Relaxed surfaces of LaPdCuGa2 (P4/nmm)

Miller indices refer to the conventional cell with roughly a = 4.4 Å, c = 10.0 Å. A slab's termination, or an adsorbate's site, needn't be the most stable one. Unless it was free, the lattice is the bulk crystal's, which may come from another functional.

A (112) slab with Cu2Ga6La6 beyond the crystal's formula (16 Cu, 34 Ga, 20 La and 14 Pd atoms), relaxed in r2SCAN:
84
Lattice="11.7753 0 0 0 12.3313 0 0 0 27.5318" pbc="T T F"
Ga 10.24 0 8.123
Ga 2.869 1.357 8.575
Ga 2.869 10.974 8.575
Cu 8.361 1.299 8.842
La 11.507 2.812 8.786
La 5.678 3.085 8.819
La 5.678 9.246 8.819
La 11.507 9.519 8.786
Cu 8.361 11.033 8.842
Pd 0.79 0 9.146
Ga 6.374 0 9.357
Ga 6.673 6.166 9.64
Pd 2.76 3.112 10.35
Ga 8.685 3.144 10.369
Pd 2.76 9.22 10.35
Ga 8.685 9.188 10.369
Ga 0.996 4.846 10.959
Ga 0.996 7.485 10.959
Cu 6.829 1.664 11.169
La 9.688 6.166 11.178
Cu 6.829 10.668 11.169
La 9.769 0 11.322
Ga 0.981 1.476 11.266
Cu 6.787 4.408 11.298
La 3.976 6.166 11.251
Cu 6.787 7.924 11.298
Ga 0.981 10.856 11.266
La 3.959 0 11.394
Pd 10.887 3.229 11.685
Pd 10.887 9.103 11.685
Ga 4.851 3.043 11.783
Ga 4.851 9.289 11.783
Ga 7.052 0 12.989
Ga 6.972 6.166 13.035
Pd 1.477 6.166 13.188
Pd 1.319 0 13.277
Cu 5.318 1.671 13.766
Ga 11.206 1.708 13.766
La 2.348 3.122 13.778
La 8.289 3.122 13.754
Cu 5.318 4.437 13.766
Ga 11.206 4.733 13.766
Ga 11.206 7.598 13.766
Cu 5.318 7.894 13.766
La 2.348 9.209 13.778
La 8.289 9.209 13.754
Ga 11.206 10.623 13.766
Cu 5.318 10.66 13.766
Pd 9.318 0 14.255
Pd 9.16 6.166 14.344
Ga 3.585 0 14.543
Ga 3.665 6.166 14.497
Ga 5.786 3.043 15.749
Ga 5.786 9.289 15.749
Pd 11.525 3.229 15.847
Pd 11.525 9.103 15.847
La 6.678 0 16.137
La 0.868 0 16.21
Cu 3.85 4.408 16.234
Cu 3.85 7.924 16.234
Ga 9.656 1.476 16.266
La 6.661 6.166 16.281
Ga 9.656 10.856 16.266
Cu 3.808 1.664 16.363
La 0.949 6.166 16.354
Cu 3.808 10.668 16.363
Ga 9.641 4.846 16.573
Ga 9.641 7.485 16.573
Ga 1.952 3.144 17.163
Pd 7.877 3.112 17.181
Ga 1.952 9.188 17.163
Pd 7.877 9.22 17.181
Ga 3.964 6.166 17.892
Ga 4.263 0 18.175
Pd 9.847 0 18.386
Cu 2.276 1.299 18.69
La 10.905 2.812 18.746
La 4.959 3.085 18.713
La 4.959 9.246 18.713
La 10.905 9.519 18.746
Cu 2.276 11.033 18.69
Ga 7.768 1.357 18.957
Ga 7.768 10.974 18.957
Ga 0.397 0 19.409

A (112) slab with Cu2Ga6La6 beyond the crystal's formula (16 Cu, 34 Ga, 20 La and 14 Pd atoms), relaxed in r2SCAN:
84
Lattice="12.3313 0 0 6.1656 11.7753 0 0 0 27.5318" pbc="T T F"
Ga 12.331 1.545 8.044
Ga 4.83 8.911 8.549
Ga 7.501 8.911 8.549
La 2.793 0.235 8.781
La 9.538 0.235 8.781
Cu 11.002 3.37 8.839
Cu 13.66 3.37 8.839
La 3.221 6.03 8.842
La 9.11 6.03 8.842
Pd 6.166 11.025 9.111
Ga 12.331 5.318 9.384
Ga 6.166 4.996 9.778
Pd 9.233 9.041 10.342
Pd 15.429 9.041 10.342
Ga 3.169 3.073 10.384
Ga 9.162 3.073 10.384
Ga 10.994 10.778 10.952
Ga 13.669 10.778 10.952
La 6.166 2.033 11.22
Cu 10.626 4.97 11.176
Cu 14.036 4.97 11.176
La 12.331 7.804 11.24
La 12.331 2.066 11.267
Ga 7.586 10.787 11.269
Ga 17.076 10.787 11.269
Cu 4.375 4.969 11.382
Cu 7.956 4.969 11.382
La 6.166 7.787 11.373
Pd 3.177 0.872 11.695
Pd 9.154 0.872 11.695
Ga 9.277 6.957 11.772
Ga 15.386 6.957 11.772
Ga 12.331 4.798 12.974
Ga 6.166 4.745 13.061
Pd 12.331 10.351 13.156
Pd 6.166 10.373 13.311
La 9.282 9.456 13.747
La 15.381 9.456 13.747
Ga 1.622 0.569 13.766
Ga 4.695 0.569 13.766
Ga 7.637 0.569 13.766
Ga 10.709 0.569 13.766
La 3.116 3.458 13.785
La 9.215 3.458 13.785
Cu 4.448 6.449 13.766
Cu 7.883 6.449 13.766
Cu 10.614 6.465 13.766
Cu 14.049 6.465 13.766
Pd 12.331 2.54 14.221
Pd 6.166 2.563 14.376
Ga 12.331 8.169 14.471
Ga 6.166 8.116 14.558
Pd 3.177 0.267 15.837
Pd 9.154 0.267 15.837
Ga 9.22 5.957 15.76
Ga 15.442 5.957 15.76
Cu 10.541 7.945 16.15
Cu 14.122 7.945 16.15
La 12.331 5.127 16.158
Ga 1.42 2.126 16.263
Ga 10.911 2.126 16.263
La 6.166 5.109 16.292
La 6.166 10.848 16.265
La 12.331 10.881 16.312
Cu 4.461 7.943 16.356
Cu 7.871 7.943 16.356
Ga 4.828 2.136 16.58
Ga 7.503 2.136 16.58
Ga 9.335 9.84 17.148
Ga 15.328 9.84 17.148
Pd 3.068 3.872 17.19
Pd 9.263 3.872 17.19
Ga 12.331 7.917 17.754
Ga 6.166 7.596 18.148
Pd 12.331 1.889 18.421
La 9.387 6.884 18.689
La 15.276 6.884 18.689
Cu 7.495 9.543 18.693
Cu 17.168 9.543 18.693
La 2.793 0.903 18.751
La 9.538 0.903 18.751
Ga 10.996 4.003 18.983
Ga 13.667 4.003 18.983
Ga 6.166 11.369 19.488

A (112) slab with Cu3La3Pd beyond the crystal's formula (10 Cu, 14 Ga, 10 La and 8 Pd atoms), relaxed in r2SCAN:
42
Lattice="6.1656 0 0 0 11.7753 0 0 0 26.2063" pbc="T T F"
La 0 1.191 8.061
La 0 7.745 8.187
Cu 1.849 10.389 8.236
Cu 4.317 10.389 8.236
Pd 3.083 0.98 8.413
Ga 3.083 8.289 8.815
Pd 0 4.305 9.791
Ga 0 10.386 9.895
Ga 1.769 2.578 10.15
Ga 4.396 2.578 10.15
La 3.083 5.662 10.466
Cu 1.409 8.447 10.711
Cu 4.757 8.447 10.711
La 3.083 11.246 10.794
Ga 0 6.492 11.02
Pd 0 0.841 11.112
Pd 3.083 3.032 12.303
Ga 3.083 8.57 12.551
La 0 3.912 12.915
Ga 1.602 1.045 13.103
Ga 4.564 1.045 13.103
Cu 1.297 6.933 13.103
Cu 4.868 6.933 13.103
La 0 9.954 13.292
Ga 3.083 5.296 13.655
Pd 3.083 10.833 13.903
Pd 0 1.249 15.095
Ga 0 7.374 15.186
La 3.083 2.619 15.412
Cu 1.409 5.418 15.495
Cu 4.757 5.418 15.495
La 3.083 8.203 15.74
Ga 1.769 11.287 16.057
Ga 4.396 11.287 16.057
Ga 0 3.479 16.311
Pd 0 9.561 16.415
Ga 3.083 5.576 17.391
Pd 3.083 1.11 17.793
Cu 1.849 3.476 17.97
Cu 4.317 3.476 17.97
La 0 6.12 18.019
La 0 0.899 18.146

A (112) slab with Cu4Ga4La2 beyond the crystal's formula (10 Cu, 16 Ga, 8 La and 6 Pd atoms), relaxed in r2SCAN:
40
Lattice="6.1656 0 0 0 11.7753 0 0 0 24.9054" pbc="T T F"
Ga 0 10.352 8.132
Cu 0 4.059 8.28
Ga 1.814 2.536 8.492
Ga 4.352 2.536 8.492
La 3.083 11.272 8.536
La 3.083 5.697 8.62
Cu 1.291 8.421 8.822
Cu 4.875 8.421 8.822
Pd 0 0.883 8.887
Ga 0 6.364 8.901
Ga 3.083 8.722 10.46
Pd 3.083 3.151 10.69
Ga 1.538 1.074 10.95
Ga 4.628 1.074 10.95
Cu 1.323 6.965 10.964
Cu 4.842 6.965 10.964
La 0 4.051 11.22
La 0 9.997 11.297
Ga 3.083 5.365 11.853
Pd 3.083 10.95 11.855
Pd 0 1.302 13.05
Ga 0 6.886 13.052
La 3.083 2.254 13.609
La 3.083 8.201 13.685
Cu 1.759 5.286 13.941
Cu 4.406 5.286 13.941
Ga 1.545 11.178 13.955
Ga 4.621 11.178 13.955
Pd 0 9.1 14.215
Ga 0 3.529 14.445
Ga 3.083 5.887 16.005
Pd 3.083 11.368 16.018
Cu 1.792 3.83 16.083
Cu 4.374 3.83 16.083
La 0 6.555 16.286
La 0 0.979 16.369
Ga 1.269 9.715 16.414
Ga 4.897 9.715 16.414
Cu 3.083 8.192 16.625
Ga 3.083 1.9 16.773

A (112) slab with Ga6La4Pd4 beyond the crystal's formula (16 Cu, 38 Ga, 20 La and 20 Pd atoms), relaxed in r2SCAN:
94
Lattice="11.7753 0 0 0 12.3313 0 0 0 27.5318" pbc="T T F"
Ga 10.27 0 8.194
Pd 3.868 0 8.271
Pd 4.408 6.166 8.391
Ga 2.351 1.924 8.479
Ga 2.389 4.566 8.486
Ga 2.389 7.766 8.486
Ga 2.351 10.407 8.479
La 11.151 3.119 8.589
La 11.151 9.212 8.589
La 5.57 3.128 8.718
La 5.57 9.203 8.718
Cu 8.31 1.28 8.844
Cu 8.31 11.051 8.844
Ga 6.253 0 8.937
Pd 0.81 0 9.03
Pd 0.585 6.166 9.23
Ga 6.786 6.166 9.321
Ga 8.406 3.177 10.363
Ga 8.406 9.155 10.363
Pd 3.069 3.157 10.663
Pd 3.069 9.174 10.663
Cu 6.859 1.287 11.043
Ga 0.937 1.683 11.031
Ga 0.937 10.649 11.031
Cu 6.859 11.045 11.043
La 3.809 0 11.133
Ga 0.901 4.506 11.117
Ga 0.901 7.825 11.117
La 3.875 6.166 11.165
La 9.77 6.166 11.188
La 9.931 0 11.328
Cu 6.791 4.785 11.328
Cu 6.791 7.546 11.328
Pd 10.594 3.102 11.635
Pd 10.594 9.229 11.635
Ga 5.241 2.991 11.925
Ga 5.241 9.341 11.925
Pd 1.181 0 12.992
Ga 7.261 0 13.116
Pd 1.176 6.166 13.058
Ga 7.229 6.166 13.266
La 8.145 3.048 13.746
La 8.145 9.284 13.746
Cu 5.318 1.34 13.766
Ga 11.206 1.742 13.766
La 2.492 3.048 13.786
Ga 11.206 4.469 13.766
Cu 5.318 4.692 13.766
Cu 5.318 7.639 13.766
Ga 11.206 7.862 13.766
La 2.492 9.284 13.786
Ga 11.206 10.59 13.766
Cu 5.318 10.991 13.766
Ga 3.408 6.166 14.266
Ga 3.376 0 14.416
Pd 9.456 0 14.54
Pd 9.461 6.166 14.474
Ga 5.396 2.991 15.607
Ga 5.396 9.341 15.607
Pd 0.043 3.102 15.897
Pd 0.043 9.229 15.897
La 0.706 0 16.204
Cu 3.846 4.785 16.203
Cu 3.846 7.546 16.203
La 0.867 6.166 16.344
La 6.828 0 16.399
Ga 9.736 4.506 16.415
La 6.762 6.166 16.366
Ga 9.736 7.825 16.415
Cu 3.778 1.287 16.489
Ga 9.7 1.683 16.501
Ga 9.7 10.649 16.501
Cu 3.778 11.045 16.489
Pd 7.568 3.157 16.869
Pd 7.568 9.174 16.869
Ga 2.231 3.177 17.169
Ga 2.231 9.155 17.169
Ga 3.851 6.166 18.211
Pd 10.052 6.166 18.302
Pd 9.826 0 18.502
Ga 4.384 0 18.595
Cu 2.327 1.28 18.688
Cu 2.327 11.051 18.688
La 5.067 3.128 18.814
La 5.067 9.203 18.814
La 11.262 3.119 18.943
La 11.262 9.212 18.943
Ga 8.248 4.566 19.046
Ga 8.248 7.766 19.046
Ga 8.286 1.924 19.053
Pd 6.229 6.166 19.141
Ga 8.286 10.407 19.053
Ga 0.367 0 19.337
Pd 6.769 0 19.261

A (112) slab with Ga6La4Pd4 beyond the crystal's formula (16 Cu, 38 Ga, 20 La and 20 Pd atoms), relaxed in r2SCAN:
94
Lattice="6.1656 0 0 0 23.5505 0 0 0 27.5318" pbc="T T F"
Ga 0 21.717 8.03
Pd 0 16.404 8.318
Ga 1.375 2.583 8.434
Ga 4.791 2.583 8.434
Pd 0 4.742 8.4
Ga 1.396 14.305 8.402
Ga 4.77 14.305 8.402
La 3.083 23.137 8.49
La 3.083 11.554 8.686
La 3.083 17.359 8.7
Cu 1.81 20.27 8.738
Cu 4.355 20.27 8.738
Pd 0 0.502 8.831
La 3.083 5.678 8.847
Pd 0 12.31 9.064
Ga 0 18.699 9.35
Ga 0 6.944 9.565
Pd 3.083 2.912 10.271
Pd 3.083 14.596 10.315
Ga 3.083 8.727 10.388
Ga 3.083 20.572 10.771
Ga 1.41 1.043 10.926
Ga 4.756 1.043 10.926
La 0 9.754 11.142
Ga 1.43 12.782 11.129
Ga 4.736 12.782 11.129
La 0 15.9 11.217
La 0 21.557 11.22
La 0 4.083 11.254
Cu 1.741 6.901 11.334
Cu 4.425 6.901 11.334
Cu 1.652 18.667 11.265
Cu 4.514 18.667 11.265
Pd 3.083 10.886 11.707
Ga 3.083 16.725 11.754
Pd 3.083 22.848 11.76
Ga 3.083 4.921 11.853
Pd 0 1.36 13.05
Ga 0 7.045 13.087
Ga 0 18.904 13.088
Pd 0 13.172 13.19
La 3.083 2.309 13.571
La 3.083 14.126 13.645
Cu 1.662 17.127 13.718
Cu 4.504 17.127 13.718
Cu 1.662 5.285 13.814
Cu 4.504 5.285 13.814
Ga 1.54 11.206 13.766
Ga 4.626 11.206 13.766
Ga 1.504 22.981 13.766
Ga 4.662 22.981 13.766
La 3.083 8.286 13.887
La 3.083 20.104 13.961
Pd 0 9.24 14.342
Ga 0 3.509 14.444
Ga 0 15.367 14.445
Pd 0 21.053 14.482
Ga 3.083 17.491 15.679
Ga 3.083 5.687 15.778
Pd 3.083 11.526 15.824
Pd 3.083 23.114 15.772
Cu 1.741 15.511 16.197
Cu 4.425 15.511 16.197
La 0 0.855 16.312
Cu 1.652 3.745 16.267
Cu 4.514 3.745 16.267
La 0 6.512 16.315
La 0 18.329 16.278
Ga 1.43 9.63 16.402
Ga 4.736 9.63 16.402
La 0 12.659 16.389
Ga 1.41 21.37 16.606
Ga 4.756 21.37 16.606
Ga 3.083 1.84 16.761
Ga 3.083 13.685 17.143
Pd 3.083 7.816 17.217
Pd 3.083 19.5 17.261
Ga 0 15.468 17.967
Ga 0 3.714 18.182
Pd 0 10.102 18.468
La 3.083 16.734 18.685
Pd 0 21.91 18.701
Cu 1.81 2.143 18.794
Cu 4.355 2.143 18.794
La 3.083 5.053 18.832
La 3.083 10.859 18.846
La 3.083 22.826 19.042
Ga 1.396 8.107 19.129
Ga 4.77 8.107 19.129
Pd 0 17.67 19.131
Ga 1.375 19.829 19.098
Ga 4.791 19.829 19.098
Pd 0 6.009 19.214
Ga 0 0.695 19.502

A (112) slab with Cu4Ga6La6 beyond the crystal's formula (18 Cu, 34 Ga, 20 La and 14 Pd atoms), relaxed in r2SCAN:
86
Lattice="11.7753 0 0 0 12.3313 0 0 0 27.5318" pbc="T T F"
Ga 10.061 0.13 8.083
Ga 2.675 1.367 8.586
Ga 2.736 11.015 8.602
La 11.462 9.551 8.726
La 11.332 2.947 8.76
La 5.413 3.099 8.781
La 5.58 9.297 8.838
Cu 8.35 1.632 8.869
Cu 8.226 4.27 8.921
Cu 8.36 11.02 8.885
Pd 0.594 0.037 9.025
Ga 6.512 0.122 9.41
Ga 6.746 6.138 9.402
Pd 2.779 3.146 10.346
Pd 2.851 9.215 10.342
Ga 8.715 9.159 10.391
Ga 8.847 3.015 10.824
Ga 1.049 7.478 10.838
Ga 1.063 4.912 10.86
La 9.721 6.159 11.11
Cu 6.888 10.693 11.114
Ga 1.033 10.93 11.142
Ga 1.047 1.441 11.158
La 4.095 6.197 11.195
Cu 6.84 7.812 11.188
Cu 6.831 1.731 11.265
Cu 6.836 4.436 11.295
La 9.801 12.296 11.304
La 4.036 12.325 11.371
Pd 10.977 9.123 11.641
Ga 4.849 3.104 11.796
Pd 11.134 3.248 11.811
Ga 4.975 9.274 11.818
Ga 7.081 12.298 12.996
Pd 1.468 6.158 13.122
Ga 7.033 6.174 13.051
Pd 1.355 0.011 13.216
La 2.305 9.169 13.566
Cu 5.374 1.667 13.708
Cu 5.335 4.496 13.748
Ga 11.186 7.553 13.686
La 8.28 9.197 13.743
Ga 11.199 10.693 13.719
Ga 11.213 1.639 13.812
La 2.357 3.134 13.789
Ga 11.226 4.778 13.845
Cu 5.302 7.836 13.784
Cu 5.263 10.664 13.824
La 8.332 3.162 13.966
Pd 9.282 12.32 14.315
Pd 9.169 6.173 14.41
Ga 3.556 0.033 14.536
Ga 3.604 6.157 14.48
Ga 5.662 3.057 15.714
Pd 11.278 9.083 15.721
Ga 5.788 9.228 15.736
Pd 11.435 3.208 15.89
La 0.836 0.036 16.227
La 6.601 0.007 16.161
Cu 3.801 7.896 16.237
Cu 3.797 4.519 16.344
La 6.542 6.134 16.336
Cu 3.806 10.6 16.267
Ga 9.604 1.402 16.39
Cu 3.749 1.638 16.418
La 0.916 6.173 16.421
Ga 9.59 10.89 16.374
Ga 9.588 4.854 16.694
Ga 9.574 7.42 16.672
Ga 1.789 9.316 16.708
Ga 1.922 3.172 17.141
Pd 7.786 3.116 17.19
Pd 7.858 9.186 17.186
Ga 3.891 6.193 18.129
Ga 4.125 12.209 18.121
Pd 10.043 12.294 18.507
Cu 2.277 1.311 18.647
Cu 2.411 8.061 18.611
La 5.057 3.034 18.694
Cu 2.287 10.699 18.663
La 10.95 2.78 18.806
La 5.224 9.232 18.751
La 11.08 9.384 18.772
Ga 7.901 1.316 18.93
Ga 7.962 10.964 18.946
Ga 0.576 12.201 19.449

A (112) slab with Cu2Ga4La2 beyond the crystal's formula (16 Cu, 32 Ga, 16 La and 14 Pd atoms), relaxed in r2SCAN:
78
Lattice="11.7753 0 0 0 12.3313 0 0 0 24.9054" pbc="T T F"
Ga 10.219 0.009 8.134
Ga 10.411 6.17 8.113
Pd 4.063 6.208 8.265
Ga 2.549 4.295 8.432
Ga 2.525 8.111 8.397
Ga 2.729 1.431 8.558
La 11.339 3.04 8.57
La 5.702 9.232 8.64
La 11.291 9.302 8.557
Ga 2.694 10.843 8.554
La 5.687 3.104 8.652
Cu 8.317 1.283 8.822
Cu 8.482 4.876 8.8
Pd 0.967 6.197 8.805
Cu 8.487 7.472 8.817
Cu 8.331 11.041 8.839
Ga 6.443 6.173 8.939
Pd 0.732 12.319 8.93
Ga 6.251 12.326 9.045
Ga 8.731 3.074 10.412
Ga 8.729 9.258 10.473
Pd 3.037 2.992 10.573
Pd 3.082 9.327 10.6
Ga 1.075 4.69 10.915
Ga 1.075 7.702 10.908
Ga 1.016 1.444 11.029
Cu 6.937 1.366 11.029
Cu 6.96 4.808 10.983
Cu 6.965 7.537 10.986
Ga 1.019 10.83 11.018
Cu 6.939 10.953 11.029
La 4.068 6.17 11.187
La 9.968 6.195 11.295
La 4.052 12.319 11.318
La 9.913 12.303 11.357
Ga 5.254 3.1 11.818
Pd 10.948 3.123 11.776
Ga 5.274 9.228 11.852
Pd 10.944 9.211 11.877
Pd 1.307 6.203 13.029
Ga 6.977 6.186 13.053
Pd 1.303 12.292 13.129
Ga 6.998 12.314 13.087
La 2.338 3.111 13.549
La 8.2 3.095 13.587
La 2.283 9.22 13.61
La 8.183 9.244 13.718
Ga 11.235 1.638 13.876
Cu 5.314 1.716 13.877
Cu 5.312 4.461 13.876
Ga 11.232 4.584 13.887
Cu 5.286 7.877 13.92
Cu 5.291 10.606 13.922
Ga 11.176 7.712 13.997
Ga 11.176 10.724 13.991
Pd 9.214 0.09 14.333
Pd 9.17 6.087 14.306
Ga 3.522 6.156 14.432
Ga 3.521 0.008 14.493
Ga 6 3.088 15.86
Pd 11.519 3.095 15.976
Ga 5.808 9.241 15.966
Cu 3.934 1.8 16.084
Cu 3.92 4.373 16.066
Cu 3.764 7.942 16.088
Pd 11.284 9.217 16.101
Cu 3.769 10.538 16.106
La 0.912 0.043 16.336
Ga 9.522 1.652 16.348
La 0.96 6.112 16.348
La 6.55 6.182 16.265
La 6.564 12.31 16.253
Ga 9.557 4.571 16.351
Ga 9.726 7.303 16.508
Ga 9.702 11.119 16.473
Pd 8.188 9.207 16.64
Ga 2.033 3.074 16.772
Ga 1.841 9.244 16.792

A (112) slab with Ga6La4Pd4 beyond the crystal's formula (6 Cu, 18 Ga, 10 La and 10 Pd atoms), relaxed in r2SCAN:
44
Lattice="6.1656 0 0 0 11.7753 0 0 0 27.3919" pbc="T T F"
Ga 1.398 2.671 8.315
Ga 4.768 2.671 8.315
Pd 0 4.775 8.352
La 3.083 5.684 8.725
La 3.083 11.65 8.663
Pd 0 0.693 9.058
Ga 0 6.947 9.523
Pd 3.083 2.787 10.249
Ga 3.083 8.694 10.239
Ga 1.449 0.977 11.133
Ga 4.717 0.977 11.133
La 0 9.751 11.055
La 0 4.029 11.224
Cu 1.776 6.857 11.252
Cu 4.39 6.857 11.252
Pd 3.083 10.82 11.63
Ga 3.083 4.845 11.739
Ga 0 7.028 12.954
Pd 0 1.409 13.179
La 3.083 2.33 13.654
Cu 1.687 5.318 13.696
Cu 4.479 5.318 13.696
La 3.083 8.307 13.738
Ga 1.542 11.206 13.696
Ga 4.623 11.206 13.696
Pd 0 9.228 14.213
Ga 0 3.609 14.438
Ga 3.083 5.792 15.653
Pd 3.083 11.592 15.762
Cu 1.776 3.78 16.14
Cu 4.39 3.78 16.14
La 0 6.608 16.168
La 0 0.886 16.337
Ga 1.449 9.66 16.259
Ga 4.717 9.66 16.259
Pd 3.083 7.85 17.143
Ga 3.083 1.943 17.153
Ga 0 3.69 17.869
Pd 0 9.944 18.334
La 3.083 4.953 18.667
La 3.083 10.762 18.729
Pd 0 5.862 19.04
Ga 1.398 7.966 19.077
Ga 4.768 7.966 19.077

A (112) slab with Cu4Ga6La6 beyond the crystal's formula (18 Cu, 34 Ga, 20 La and 14 Pd atoms), relaxed in r2SCAN:
86
Lattice="12.3313 0 0 6.1656 11.7753 0 0 0 27.5318" pbc="T T F"
Ga 12.491 1.808 8.009
Ga 4.933 9.131 8.578
Ga 7.577 9.131 8.575
La 9.587 0.303 8.692
La 2.977 0.44 8.732
La 15.53 6.376 8.795
Cu 10.95 3.386 8.908
Cu 14.046 3.433 8.855
Cu 4.274 3.512 8.94
La 9.148 6.182 8.884
Pd 6.277 11.28 8.958
Ga 12.446 5.199 9.385
Ga 6.146 4.928 9.522
Pd 9.311 8.879 10.344
Pd 15.408 9.004 10.303
Ga 9.123 3.016 10.449
Ga 11.016 10.68 10.838
Ga 13.612 10.728 10.773
Ga 3.037 2.89 10.86
Cu 10.664 4.882 11.12
Ga 7.605 10.664 11.109
Ga 17.187 10.72 11.095
La 6.141 1.973 11.161
La 12.315 2.003 11.246
Cu 4.405 4.9 11.328
Cu 7.839 4.913 11.276
Cu 14.073 4.915 11.25
La 6.183 7.643 11.32
La 12.347 7.694 11.251
Pd 9.165 0.72 11.626
Pd 3.187 0.603 11.843
Ga 9.283 6.826 11.846
Ga 15.425 6.898 11.788
Ga 12.329 4.715 12.996
Ga 6.127 4.656 13.067
Pd 12.324 10.365 13.062
Pd 6.211 10.361 13.203
La 15.386 9.492 13.538
Ga 7.591 0.59 13.681
Ga 10.779 0.572 13.694
Cu 7.777 6.42 13.74
Cu 14.012 6.441 13.745
Ga 1.552 0.566 13.837
La 9.216 3.489 13.781
Cu 4.485 6.473 13.787
Cu 10.719 6.493 13.791
La 9.281 9.425 13.751
Ga 4.74 0.548 13.851
La 3.111 3.422 13.994
Pd 12.286 2.553 14.329
Pd 6.172 2.549 14.469
Ga 6.168 8.198 14.536
Ga 12.37 8.258 14.465
Pd 9.144 0.535 15.689
Ga 15.403 6.015 15.744
Ga 9.214 6.088 15.686
Pd 3.166 0.418 15.906
La 12.314 5.271 16.212
Cu 14.092 8.014 16.204
La 6.15 5.22 16.281
Cu 4.424 7.999 16.282
Cu 10.658 8.001 16.255
La 6.181 10.91 16.286
Ga 1.31 2.193 16.437
Ga 10.892 2.249 16.423
Cu 7.833 8.032 16.412
La 12.356 10.94 16.371
Ga 7.481 2.234 16.694
Ga 15.46 10.024 16.672
Ga 4.885 2.185 16.759
Ga 9.374 9.898 17.083
Pd 3.089 3.909 17.229
Pd 9.186 4.034 17.188
Ga 12.351 7.986 18.01
Ga 6.05 7.715 18.146
Pd 12.22 1.633 18.574
La 9.349 6.731 18.648
Cu 14.223 9.402 18.592
Cu 7.547 9.527 18.624
La 15.298 6.537 18.737
Cu 16.783 9.481 18.677
La 9.355 0.698 18.8
La 2.744 0.835 18.839
Ga 10.92 3.782 18.957
Ga 13.564 3.783 18.954
Ga 6.006 11.105 19.523

A (112) slab (8 Cu, 16 Ga, 8 La and 8 Pd atoms), relaxed in r2SCAN with the first 20 atoms held:
40
Lattice="6.1656 0 0 0 11.7753 0 0 0 24.9054" pbc="T T F"
Ga 3.083 8.749 10.446
Pd 3.083 2.975 10.516
Ga 1.541 1.045 11.139
Ga 4.624 1.045 11.139
Cu 1.541 6.933 11.139
Cu 4.624 6.933 11.139
La 0 9.827 11.109
La 0 4.038 11.17
Ga 3.083 5.116 11.832
Pd 3.083 10.89 11.763
Pd 0 1.361 13.143
Ga 0 7.135 13.073
La 3.083 8.213 13.736
La 3.083 2.424 13.796
Cu 1.541 5.318 13.766
Cu 4.624 5.318 13.766
Ga 1.541 11.206 13.766
Ga 4.624 11.206 13.766
Pd 0 9.276 14.389
Ga 0 3.502 14.459
Ga 0 10.472 8.031
Pd 0 4.289 8.253
Ga 1.772 2.598 8.362
Ga 4.393 2.598 8.362
La 3.083 11.394 8.576
La 3.083 5.787 8.658
Cu 1.346 8.56 8.722
Cu 4.82 8.56 8.722
Pd 0 0.951 9.01
Ga 0 6.587 9.188
Ga 3.083 5.664 15.718
Pd 3.083 11.3 15.895
Cu 1.737 3.691 16.183
Cu 4.429 3.691 16.183
La 0 6.465 16.247
La 0 0.858 16.329
Ga 1.311 9.654 16.544
Ga 4.855 9.654 16.544
Pd 3.083 7.962 16.652
Ga 3.083 1.779 16.875

A (112) slab with Ga10La6Pd6 beyond the crystal's formula (14 Cu, 38 Ga, 20 La and 20 Pd atoms), relaxed in r2SCAN:
92
Lattice="6.1656 0 0 0 23.5505 0 0 0 27.5318" pbc="T T F"
Ga 1.288 2.5 8.443
Ga 4.757 2.492 8.4
Pd 6.116 4.679 8.425
Ga 1.312 14.491 8.4
Ga 4.75 14.471 8.388
Pd 6.073 16.623 8.425
Ga 5.545 21.457 8.387
La 2.87 23.185 8.44
La 3.075 11.72 8.73
La 2.936 17.442 8.745
La 3.05 5.575 8.796
Pd 6.062 0.359 8.861
Cu 1.48 20.319 9.008
Pd 6.145 12.473 9.103
Ga 5.824 18.875 9.509
Ga 6.156 6.905 9.556
Ga 3.523 20.547 10.189
Pd 3.065 2.854 10.255
Ga 3.078 8.749 10.344
Pd 3.048 14.607 10.308
Ga 1.428 0.976 10.945
Ga 4.692 0.973 10.931
La 6.162 9.754 11.112
Ga 1.399 12.813 11.191
Ga 4.729 12.82 11.196
Cu 1.731 18.754 11.184
La 6.156 4.021 11.26
Cu 1.767 6.895 11.256
Cu 4.397 6.894 11.283
La 6.115 15.947 11.277
La 0.141 21.594 11.401
Cu 4.363 18.647 11.469
Pd 3.111 22.657 11.635
Pd 3.073 10.898 11.703
Ga 3.06 4.897 11.81
Ga 2.987 16.681 11.812
Pd 6.114 1.292 13.037
Ga 0.03 7.016 13.016
Ga 0.054 18.894 13.108
Pd 6.159 13.206 13.258
La 3.053 2.316 13.563
Cu 4.513 5.307 13.724
La 3.075 14.122 13.707
Cu 4.484 17.182 13.711
Cu 1.682 5.23 13.821
La 3.09 8.29 13.825
Ga 1.524 11.21 13.77
Ga 4.641 11.203 13.762
Cu 1.653 17.105 13.807
Ga 1.661 23.011 13.78
Ga 4.505 22.952 13.752
La 3.113 20.097 13.969
Pd 0.007 9.206 14.274
Ga 6.111 3.518 14.423
Ga 6.135 15.396 14.516
Pd 0.052 21.12 14.495
Ga 3.179 5.731 15.72
Ga 3.106 17.515 15.722
Pd 3.092 11.514 15.829
Pd 3.055 23.306 15.897
La 6.025 0.818 16.13
Cu 1.802 3.765 16.063
Cu 1.769 15.518 16.249
Cu 4.434 3.658 16.348
La 0.051 6.465 16.254
Ga 1.437 9.592 16.336
Ga 4.766 9.599 16.341
Cu 4.399 15.517 16.276
La 0.01 18.391 16.272
La 0.003 12.658 16.42
Ga 1.474 21.439 16.6
Ga 4.738 21.436 16.586
Pd 3.118 7.805 17.224
Ga 3.088 13.663 17.188
Ga 2.642 1.866 17.343
Pd 3.101 19.558 17.277
Ga 0.341 3.538 18.023
Ga 0.01 15.507 17.976
Pd 0.021 9.939 18.429
Cu 4.686 2.094 18.524
La 3.115 16.837 18.736
Pd 0.103 22.053 18.671
La 3.229 4.971 18.787
La 3.091 10.692 18.802
Ga 0.62 0.956 19.145
Pd 0.093 5.789 19.107
Ga 1.415 7.941 19.144
Ga 4.854 7.921 19.132
Pd 0.049 17.734 19.107
Ga 1.408 19.921 19.132
Ga 4.877 19.912 19.089
La 3.296 22.778 19.092
